Relaxed structures from a DFT study of these cases:
- an O vacancy with added N near the interface of amorphous SiO2 on amorphous InGaZnO4 (model 2)
- an O vacancy near the interface of amorphous SiO2 on amorphous InGaZnO4 (model 2)

They can include metastable forms and reference structures, such as a clean host or a free molecule. Learned potentials proposed many of the starting structures, and made any amorphous part.

A periodic cell (Ga20In20NO149Si35Zn20, charge -1), relaxed in HSE06:
245
Lattice="11 0 0 0 11 0 0 0 26.7144" pbc="T T T"
In 8.344 5.675 0.038
O 6.955 1.402 0.143
In 10.998 9.039 0.073
O 3.537 9.057 0.13
Zn 9.018 1.147 0.201
O 7.224 3.893 0.548
Zn 10.717 3.505 0.615
O 6.736 6.861 0.746
Zn 5.872 0.082 0.913
O 6.82 9.428 0.907
O 9.75 10.557 0.988
Ga 2.551 10.53 1.1
Zn 2.684 7.57 1.219
O 9.795 7.874 1.367
Zn 2.346 2.579 1.714
O 3.985 6.266 1.715
O 4.238 0.024 1.798
O 9.503 2.395 1.752
O 1.471 9.18 1.81
O 0.988 4.078 2.029
O 9.061 5.335 2.057
O 1.646 0.863 2.156
Zn 10.732 6.534 2.326
In 8.514 9.243 2.269
Zn 10.567 0.755 2.422
In 7.908 3.429 2.597
In 5.75 6.662 2.595
O 1.511 6.838 2.942
O 3.511 3.349 2.977
In 2.868 5.273 3.202
O 6.61 2.036 3.409
O 7.476 7.65 3.456
Ga 4.562 10.279 3.481
O 8.929 10.826 3.54
O 6.768 5.081 3.645
Ga 1.642 8.596 3.633
O 3.537 8.774 3.733
In 0.093 3.63 3.833
Ga 8.506 5.993 3.797
O 6.357 10.204 3.779
Zn 4.805 2.413 4.027
O 0.16 1.653 4.222
Zn 1.916 0.833 4.26
Ga 7.363 0.674 4.431
O 9.16 4.056 4.377
O 4.45 6.277 4.422
O 10.085 6.701 4.41
O 3.862 0.635 4.515
O 0.926 10.016 4.614
Zn 10.092 0.117 5.141
O 1.55 4.664 5.085
Zn 6.886 8.691 5.121
Ga 5.744 5.156 5.327
Ga 3.719 7.731 5.462
O 1.789 7.794 5.545
O 4.565 3.68 5.589
O 8.623 1.347 5.655
O 5.031 9.022 5.978
Ga 2.773 3.648 6.144
In 0.249 6.361 6.115
O 6.635 6.728 6.136
O 8.309 9.573 6.109
O 6.168 0.971 6.263
O 2.349 1.842 6.275
In 9.018 3.25 6.393
O 7.051 4.228 6.401
In 4.314 0.073 6.533
Ga 1.1 9.501 6.464
O 0.006 10.996 6.91
O 3.949 6.704 7.042
O 9.549 5.315 7.085
Zn 7.858 0.393 7.297
Zn 6.162 2.7 7.282
Ga 7.739 5.799 7.316
O 2.698 9.898 7.276
Ga 0.886 1.516 7.408
O 10.865 3.035 7.383
O 10.871 8.348 7.442
Zn 5.554 7.748 7.5
Ga 9.047 8.846 7.586
O 2.812 4.146 7.898
O 8.046 2.287 8.136
O 1.042 6.11 8.168
O 8.214 7.395 8.331
Ga 2.946 5.984 8.375
O 4.404 0.63 8.604
Zn 10.927 4.54 8.619
O 8.365 10.123 8.79
Zn 3.319 2.535 8.885
O 5.394 3.088 9.005
O 1.641 1.484 9.085
O 7.167 5.273 9.054
O 5.418 8.755 9.056
Ga 0.636 7.837 9.233
In 3.543 9.715 9.189
O 2.541 7.754 9.55
Ga 8.591 2.706 9.822
O 4.149 5.782 9.816
Ga 8.68 6.2 9.82
Ga 5.636 4.675 9.914
O 9.473 4.402 10.13
O 0.467 9.585 10.05
Zn 9.796 10.587 10.056
O 9.953 1.521 10.174
O 10.291 7.095 10.226
In 7.006 8.982 10.318
In 5.282 1.377 10.413
Ga 0.68 2 10.538
O 3.697 2.656 10.857
O 1.036 3.8 10.889
O 7.344 2.163 11.105
O 3.457 10.551 11.073
Ga 3.664 7.074 11.163
O 7.84 7.151 11.173
O 6.075 10.661 11.281
O 8.686 9.748 11.539
Ga 2.733 3.903 11.699
O 5.929 4.765 11.73
In 1.537 10.107 11.748
Zn 10.569 4.677 11.928
O 5.261 7.881 11.887
O 0.907 1.102 12.11
O 2.991 5.668 12.263
In 9.626 7.96 12.252
O 2.662 8.25 12.288
In 7.567 0.398 12.474
Zn 6.918 3.408 12.677
O 10.757 6.327 12.82
In 6.662 6.431 12.776
In 4.332 9.627 12.793
Zn 1.43 7.058 13.242
O 0.279 9.068 13.297
O 6.159 1.861 13.488
O 2.589 3.418 13.462
O 8.077 4.738 13.537
O 10.327 3.463 13.611
O 8.142 7.588 13.821
O 2.416 10.481 13.793
O 8.952 0.691 13.85
In 0.938 2.114 13.897
O 5.593 10.503 14.143
In 3.438 5.085 14.306
O 5.272 6.198 14.4
Si 1.113 9.853 14.488
Si 9.162 4.095 14.587
Si 5.592 1.005 14.753
O 0.14 0.064 14.992
O 2.157 6.514 15.1
O 4.141 1.534 15.236
Si 9.501 10.969 15.152
O 8.952 9.48 15.339
O 8.289 3.008 15.415
Si 8.156 8.089 15.363
O 4.022 8.229 15.539
O 1.628 2.44 15.735
Si 5.284 7.224 15.695
O 1.429 8.91 15.74
O 9.841 4.999 15.755
O 6.588 8.132 15.789
O 6.585 1.142 16.034
Si 2.531 7.784 16.081
Si 3.148 2.403 16.154
O 3.845 3.979 16.163
O 9.163 0.778 16.494
Si 7.967 1.854 16.492
O 8.859 7.208 16.485
O 5.069 6.206 16.927
Si 9.397 5.819 17.099
Si 4.62 4.745 17.439
O 2.639 7.58 17.635
O 3.169 1.942 17.68
O 5.888 3.878 17.836
O 8.185 5.059 17.859
O 7.943 2.422 17.995
O 10.536 6.115 18.166
O 0.781 0.766 18.424
Si 7.367 3.838 18.499
O 3.622 4.833 18.662
Si 2.037 1.764 18.82
O 1.411 3.175 19.272
Si 2.561 7.934 19.258
O 9.894 9.767 19.254
O 3.079 9.485 19.466
Si 10.896 0.02 19.577
Si 10.89 6.565 19.736
O 3.783 7.086 19.948
N 1.141 7.559 19.9
O 2.929 1.089 19.987
O 7.326 3.877 20.104
Si 3.762 5.507 20.148
O 9.946 1.106 20.349
O 9.576 7.364 20.381
O 0.015 5.08 20.494
Si 2.601 10.596 20.524
Si 1.22 4.025 20.644
Si 9.313 8.939 20.572
O 1.002 10.547 20.663
O 5.189 5.181 20.779
O 7.715 9.064 20.943
O 2.594 4.812 21.012
Si 6.465 4.434 21.358
Si 9.437 0.548 21.785
O 1.016 2.886 21.794
O 9.838 9.934 21.822
O 7.818 0.529 21.925
O 3.224 10.505 21.992
O 7.327 5.458 22.234
Si 7.284 10.001 22.21
O 5.913 3.207 22.257
O 5.692 9.886 22.318
O 10.089 1.472 22.936
Si 4.436 10.602 23.012
Si 0.488 2.259 23.162
O 4.9 1.088 23.43
O 9.594 4.948 23.416
O 8.828 7.364 23.379
Si 8.243 5.852 23.495
Si 5.33 2.617 23.613
O 7.863 9.693 23.711
O 1.416 1.23 24.033
O 3.979 3.364 24.178
O 0.459 3.46 24.236
O 0.922 5.988 24.3
Si 8.887 8.63 24.379
O 3.942 9.89 24.369
Si 10.763 4.872 24.494
O 6.47 2.811 24.764
O 3.211 7.345 24.803
O 7.512 5.609 24.888
O 10.314 9.137 24.861
Si 2.052 6.37 25.387
Si 4.016 8.641 25.364
O 5.589 8.27 25.479
Si 1.219 1.281 25.647
Si 3.473 3.526 25.697
O 8.181 8.136 25.793
O 2.775 4.964 25.903
O 10.21 4.892 26.044
O 10.802 1.827 26.202
O 2.383 2.383 26.252
O 1.55 10.827 26.266
Si 6.351 2.864 26.376
Si 6.764 8.2 26.547
O 1.314 7.139 26.601
O 4.754 3.162 26.666

A periodic cell (Ga20In20NO149Si35Zn20, charge +1, net moment 2 μB), relaxed in HSE06:
245
Lattice="11 0 0 0 11 0 0 0 26.7144" pbc="T T T"
O 6.945 1.419 0.116
In 8.346 5.716 0.072
In 10.992 9.048 0.08
O 3.52 9.072 0.125
Zn 9.005 1.153 0.214
O 7.225 3.915 0.528
Zn 10.695 3.523 0.632
O 6.715 6.891 0.732
O 6.809 9.461 0.912
Zn 5.878 0.131 0.963
O 9.743 10.556 0.981
Ga 2.539 10.54 1.119
Zn 2.672 7.582 1.236
O 9.762 7.85 1.327
O 9.486 2.397 1.747
O 3.977 6.278 1.714
O 4.226 0.03 1.806
Zn 2.325 2.587 1.755
O 1.456 9.185 1.814
O 0.972 4.082 2.036
O 9.052 5.333 2.065
O 1.625 0.87 2.157
Zn 10.713 6.555 2.346
In 8.505 9.238 2.268
Zn 10.548 0.758 2.438
In 7.894 3.435 2.598
In 5.74 6.668 2.598
O 1.5 6.846 2.941
O 3.514 3.368 2.978
In 2.863 5.287 3.211
O 6.596 2.024 3.379
O 7.47 7.65 3.452
Ga 4.553 10.28 3.487
O 8.926 10.822 3.533
O 6.757 5.082 3.646
Ga 1.633 8.601 3.643
O 3.527 8.776 3.735
In 0.085 3.638 3.848
Ga 8.493 5.989 3.813
O 6.35 10.204 3.776
Zn 4.8 2.417 4.026
O 0.149 1.659 4.229
Zn 1.903 0.835 4.275
Ga 7.355 0.676 4.418
O 9.148 4.064 4.38
O 4.446 6.282 4.427
O 10.076 6.707 4.409
O 3.851 0.642 4.512
O 0.913 10.021 4.62
Zn 10.081 0.114 5.145
O 1.545 4.669 5.092
Zn 6.879 8.693 5.12
Ga 5.735 5.159 5.333
Ga 3.713 7.734 5.467
O 1.783 7.796 5.547
O 8.611 1.348 5.641
O 4.563 3.678 5.595
O 5.026 9.024 5.982
Ga 2.77 3.643 6.143
In 0.248 6.365 6.11
O 6.638 6.733 6.142
O 8.303 9.575 6.111
O 6.159 0.975 6.256
O 2.341 1.837 6.277
In 9.004 3.248 6.388
O 7.043 4.232 6.411
In 4.305 0.077 6.523
Ga 1.09 9.503 6.467
O 10.991 10.992 6.922
O 3.948 6.702 7.045
O 9.545 5.323 7.091
Zn 7.848 0.389 7.28
Zn 6.15 2.699 7.276
Ga 7.732 5.799 7.326
O 2.692 9.898 7.271
Ga 0.876 1.514 7.406
O 10.85 3.028 7.381
O 10.869 8.343 7.449
Zn 5.55 7.752 7.501
Ga 9.048 8.841 7.578
O 2.806 4.132 7.901
O 8.043 2.278 8.132
O 1.047 6.111 8.172
Ga 2.95 5.964 8.369
O 8.214 7.401 8.353
O 4.403 0.619 8.6
Zn 10.915 4.545 8.586
O 8.369 10.122 8.789
Zn 3.317 2.521 8.883
O 5.398 3.073 9.013
O 1.63 1.48 9.087
O 7.17 5.27 9.073
O 5.416 8.736 9.076
Ga 0.644 7.822 9.229
In 3.542 9.704 9.17
O 2.554 7.748 9.559
Ga 8.596 2.705 9.807
O 4.141 5.755 9.824
Ga 8.691 6.194 9.821
Ga 5.636 4.66 9.917
Zn 9.831 10.581 10.017
O 9.482 4.397 10.129
O 0.487 9.57 10.057
O 9.941 1.513 10.205
O 10.31 7.078 10.245
In 7.046 8.985 10.277
In 5.279 1.348 10.403
Ga 0.675 1.992 10.54
O 3.701 2.634 10.863
O 1.039 3.78 10.928
O 7.348 2.163 11.101
Ga 3.672 7.075 11.139
O 3.473 10.557 11.057
O 7.859 7.154 11.18
O 6.096 10.641 11.305
O 8.721 9.748 11.527
Ga 2.743 3.887 11.692
In 1.56 10.101 11.747
O 5.906 4.755 11.751
Zn 10.568 4.681 11.906
O 5.264 7.848 11.898
O 0.91 1.085 12.114
In 9.641 7.955 12.239
O 2.972 5.669 12.257
O 2.683 8.254 12.291
In 7.648 0.42 12.41
Zn 6.886 3.384 12.672
In 4.396 9.642 12.727
In 6.673 6.426 12.756
O 10.742 6.306 12.854
Zn 1.436 7.034 13.149
O 0.286 9.05 13.316
O 6.194 1.806 13.495
O 2.634 3.404 13.473
O 10.331 3.433 13.618
O 8.06 4.706 13.557
O 8.148 7.574 13.839
O 2.421 10.482 13.803
O 8.937 0.673 13.891
In 0.965 2.107 13.881
O 5.549 10.45 14.201
In 3.478 5.088 14.256
O 5.294 6.198 14.434
Si 1.12 9.853 14.482
Si 9.156 4.049 14.572
Si 5.607 0.961 14.753
O 0.151 0.051 15.021
O 2.186 6.497 15.101
O 4.17 1.541 15.248
Si 9.515 10.954 15.172
Si 8.174 8.085 15.366
O 8.991 9.456 15.389
O 8.293 2.993 15.453
O 4.059 8.231 15.626
O 1.634 2.435 15.741
Si 5.321 7.215 15.717
O 9.844 4.959 15.76
O 6.62 8.119 15.845
O 1.453 8.919 15.765
Si 2.549 7.782 16.009
O 6.588 1.104 16.053
Si 3.162 2.408 16.128
O 3.854 3.99 16.168
O 9.174 0.753 16.529
Si 7.966 1.816 16.498
O 8.876 7.195 16.509
O 5.09 6.215 16.977
Si 9.344 5.773 17.052
Si 4.628 4.739 17.428
O 2.605 7.558 17.629
O 3.167 1.962 17.677
O 5.865 3.867 17.9
O 8.187 5.032 17.896
O 7.928 2.389 18.013
O 10.49 6.084 18.191
O 0.761 0.75 18.381
Si 7.357 3.796 18.52
O 3.606 4.881 18.653
Si 1.996 1.773 18.756
Si 2.791 8.02 19.137
O 9.869 9.727 19.245
O 1.363 3.179 19.251
O 3.225 9.513 19.443
Si 10.896 10.981 19.527
N 1.139 7.534 19.64
Si 10.723 6.419 19.733
O 2.836 1.113 19.982
O 7.354 3.866 20.129
O 3.549 7.021 20.109
Si 3.793 5.413 20.168
O 10.045 1.082 20.362
O 9.729 7.423 20.485
O 1.046 10.29 20.472
Si 2.622 10.618 20.51
O 0.164 5.128 20.562
Si 9.292 8.996 20.618
Si 1.281 3.925 20.68
O 5.266 5.272 20.713
O 2.67 4.678 21.044
O 7.715 9.041 20.971
Si 6.494 4.459 21.371
O 7.824 0.526 21.834
Si 9.444 0.572 21.788
O 0.997 2.816 21.794
O 9.881 9.963 21.819
O 3.209 10.495 21.969
O 5.843 3.279 22.245
O 7.36 5.488 22.222
Si 7.26 10.028 22.218
O 5.669 9.91 22.288
O 10.047 1.506 22.942
Si 4.423 10.626 23.017
Si 0.461 2.26 23.212
O 8.786 7.431 23.35
O 4.88 1.125 23.358
O 9.625 5.032 23.39
Si 8.254 5.9 23.51
Si 5.294 2.655 23.615
O 7.875 9.765 23.694
O 1.385 1.227 24.048
O 3.936 3.373 24.175
O 0.455 3.506 24.207
O 0.941 6.018 24.282
Si 8.872 8.674 24.39
O 3.918 9.914 24.353
Si 10.768 4.919 24.503
O 6.449 2.833 24.74
O 3.215 7.37 24.781
O 10.312 9.155 24.846
O 7.537 5.639 24.895
Si 2.061 6.398 25.389
Si 4.006 8.666 25.37
O 5.584 8.323 25.46
Si 1.206 1.29 25.679
Si 3.455 3.542 25.711
O 8.153 8.187 25.779
O 2.77 4.988 25.899
O 10.207 4.919 26.037
O 10.782 1.855 26.181
O 2.367 2.399 26.251
O 1.541 10.835 26.275
Si 6.349 2.885 26.365
O 1.315 7.17 26.587
Si 6.743 8.24 26.552
O 4.751 3.18 26.65

A periodic cell (Ga20In20NO149Si35Zn20, charge +2, net moment 1 μB), relaxed in HSE06:
245
Lattice="11 0 0 0 11 0 0 0 26.7144" pbc="T T T"
O 6.94 1.407 0.122
In 8.339 5.701 0.062
In 0.045 9.001 0.074
O 3.511 9.074 0.115
Zn 8.97 1.161 0.239
O 7.214 3.898 0.534
Zn 10.646 3.512 0.628
O 6.721 6.882 0.741
Zn 5.873 0.111 0.944
O 6.782 9.429 0.921
O 9.716 10.548 1.05
Ga 2.559 10.541 1.117
Zn 2.689 7.583 1.233
O 9.789 7.784 1.262
Zn 2.273 2.642 1.686
O 3.973 6.265 1.713
O 4.244 0.009 1.822
O 9.47 2.365 1.768
O 1.456 9.202 1.815
O 0.902 4.115 2.023
O 1.66 0.895 2.149
O 9.028 5.319 2.067
In 8.476 9.078 2.215
Zn 10.735 6.481 2.309
Zn 10.658 0.782 2.409
In 7.885 3.427 2.602
In 5.734 6.642 2.595
O 1.5 6.866 2.928
O 3.423 3.396 2.958
In 2.857 5.325 3.245
O 6.52 2.092 3.412
O 9.189 10.642 3.367
O 7.457 7.642 3.462
Ga 4.589 10.277 3.505
Ga 1.64 8.612 3.645
O 6.757 5.082 3.656
O 3.546 8.785 3.729
Ga 8.498 5.963 3.823
O 6.415 10.278 3.81
In 0.094 3.641 3.862
Zn 4.706 2.481 3.983
O 0.157 1.655 4.221
Zn 1.926 0.85 4.287
O 9.142 4.038 4.375
O 4.451 6.299 4.427
O 10.086 6.68 4.388
O 3.887 0.653 4.517
Ga 7.057 0.828 4.631
O 0.948 10.041 4.63
Zn 10.088 0.085 5.131
O 1.542 4.677 5.098
Zn 6.902 8.705 5.136
Ga 5.73 5.166 5.339
O 8.593 1.301 5.54
O 1.79 7.801 5.532
Ga 3.723 7.755 5.472
O 4.538 3.701 5.575
O 5.042 9.057 5.97
In 0.249 6.372 6.112
O 6.643 6.734 6.137
O 8.38 9.585 6.061
Ga 2.761 3.653 6.16
O 6.142 0.999 6.32
O 2.355 1.831 6.276
In 9.014 3.236 6.366
O 7.042 4.22 6.402
Ga 1.091 9.502 6.471
In 4.247 0.111 6.553
O 10.983 0.001 6.909
O 3.956 6.717 7.042
O 9.546 5.309 7.065
Zn 7.917 0.388 7.314
Zn 6.171 2.739 7.345
O 10.864 3.031 7.337
Ga 7.741 5.794 7.319
O 2.686 9.887 7.285
Ga 0.879 1.511 7.41
O 10.879 8.339 7.437
Zn 5.56 7.759 7.5
Ga 9.061 8.831 7.569
O 2.819 4.143 7.911
O 8.074 2.265 8.102
O 1.049 6.107 8.162
O 8.22 7.392 8.328
Ga 2.957 5.985 8.376
O 4.391 0.628 8.608
Zn 10.921 4.537 8.582
O 8.382 10.108 8.771
Zn 3.314 2.538 8.907
O 1.631 1.491 9.082
O 5.402 3.073 9.051
O 7.178 5.258 9.059
O 5.427 8.757 9.062
Ga 0.651 7.82 9.232
In 3.546 9.699 9.188
O 2.558 7.74 9.551
Ga 8.603 2.697 9.807
O 4.163 5.774 9.818
Ga 8.695 6.191 9.816
Ga 5.647 4.672 9.934
O 0.5 9.572 10.049
Zn 9.829 10.564 10.028
O 9.489 4.388 10.108
O 9.952 1.502 10.168
O 10.305 7.084 10.231
In 7.019 8.966 10.319
In 5.253 1.34 10.441
Ga 0.676 1.99 10.545
O 3.684 2.634 10.876
O 1.036 3.783 10.915
O 7.357 2.158 11.093
O 3.479 10.565 11.065
Ga 3.688 7.07 11.151
O 7.861 7.138 11.177
O 6.094 10.643 11.311
O 8.713 9.74 11.521
Ga 2.729 3.891 11.706
O 5.917 4.757 11.758
In 1.561 10.105 11.751
Zn 10.571 4.672 11.914
O 5.285 7.862 11.887
O 0.905 1.086 12.117
In 9.643 7.951 12.244
O 2.985 5.668 12.26
O 2.693 8.253 12.284
In 7.639 0.416 12.424
Zn 6.902 3.383 12.675
O 10.754 6.308 12.836
In 6.683 6.422 12.773
In 4.385 9.638 12.754
Zn 1.444 7.035 13.16
O 0.294 9.049 13.31
O 6.188 1.812 13.486
O 2.614 3.411 13.48
O 10.332 3.436 13.614
O 8.07 4.711 13.553
O 8.156 7.578 13.837
O 2.426 10.475 13.801
O 8.947 0.676 13.883
In 0.958 2.103 13.895
O 5.563 10.459 14.197
In 3.478 5.083 14.271
O 5.292 6.205 14.429
Si 1.121 9.851 14.484
Si 9.163 4.055 14.575
Si 5.609 0.97 14.754
O 0.155 0.056 15.012
O 2.187 6.504 15.097
O 4.168 1.542 15.244
Si 9.517 10.958 15.17
Si 8.176 8.09 15.367
O 8.999 9.458 15.381
O 8.299 2.999 15.453
O 4.057 8.239 15.615
O 1.638 2.434 15.749
Si 5.319 7.223 15.714
O 9.854 4.97 15.755
O 6.619 8.128 15.833
O 1.449 8.919 15.766
O 6.591 1.117 16.049
Si 2.55 7.787 16.012
Si 3.166 2.407 16.136
O 3.86 3.989 16.171
O 9.177 0.758 16.524
Si 7.97 1.824 16.502
O 8.869 7.196 16.509
O 5.083 6.223 16.971
Si 9.357 5.78 17.052
Si 4.635 4.745 17.43
O 2.611 7.563 17.628
O 3.173 1.96 17.684
O 5.882 3.884 17.894
O 8.214 5.032 17.907
O 7.933 2.393 18.016
O 10.508 6.101 18.182
O 0.764 0.749 18.379
Si 7.369 3.803 18.524
O 3.613 4.879 18.656
Si 1.997 1.773 18.759
Si 2.796 8.024 19.137
O 9.866 9.728 19.241
O 1.363 3.178 19.255
O 3.227 9.517 19.446
Si 10.895 10.98 19.521
N 1.145 7.538 19.645
Si 10.729 6.424 19.729
O 2.831 1.115 19.99
O 7.36 3.877 20.133
O 3.554 7.023 20.108
Si 3.794 5.415 20.17
O 10.043 1.082 20.357
O 9.729 7.423 20.483
O 1.041 10.288 20.471
Si 2.617 10.617 20.509
O 0.161 5.129 20.559
Si 9.291 8.994 20.611
Si 1.279 3.93 20.679
O 5.263 5.274 20.723
O 2.668 4.683 21.045
O 7.712 9.03 20.968
Si 6.5 4.473 21.371
O 7.815 0.522 21.826
Si 9.435 0.57 21.778
O 0.993 2.829 21.806
O 9.873 9.961 21.818
O 3.197 10.495 21.974
O 7.359 5.513 22.222
Si 7.253 10.023 22.205
O 5.861 3.289 22.253
O 5.662 9.902 22.279
O 10.034 1.503 22.937
Si 4.421 10.626 23.006
Si 0.447 2.254 23.207
O 4.886 1.122 23.351
O 9.611 5.015 23.395
O 8.825 7.431 23.379
Si 8.255 5.909 23.51
Si 5.299 2.65 23.606
O 7.86 9.76 23.689
O 1.362 1.212 24.052
O 3.935 3.36 24.171
O 0.434 3.48 24.231
O 0.927 6.001 24.291
Si 8.863 8.691 24.399
O 3.923 9.921 24.353
Si 10.755 4.901 24.503
O 6.445 2.825 24.746
O 3.192 7.372 24.767
O 7.526 5.654 24.893
O 10.283 9.216 24.892
Si 2.06 6.382 25.38
Si 3.989 8.663 25.353
O 5.56 8.29 25.456
Si 1.183 1.276 25.677
Si 3.45 3.53 25.7
O 8.135 8.203 25.784
O 2.776 4.98 25.896
O 10.193 4.907 26.041
O 10.757 1.817 26.212
O 2.341 2.399 26.247
O 1.524 10.826 26.29
Si 6.336 2.874 26.365
Si 6.719 8.218 26.539
O 1.327 7.156 26.591
O 4.735 3.154 26.653
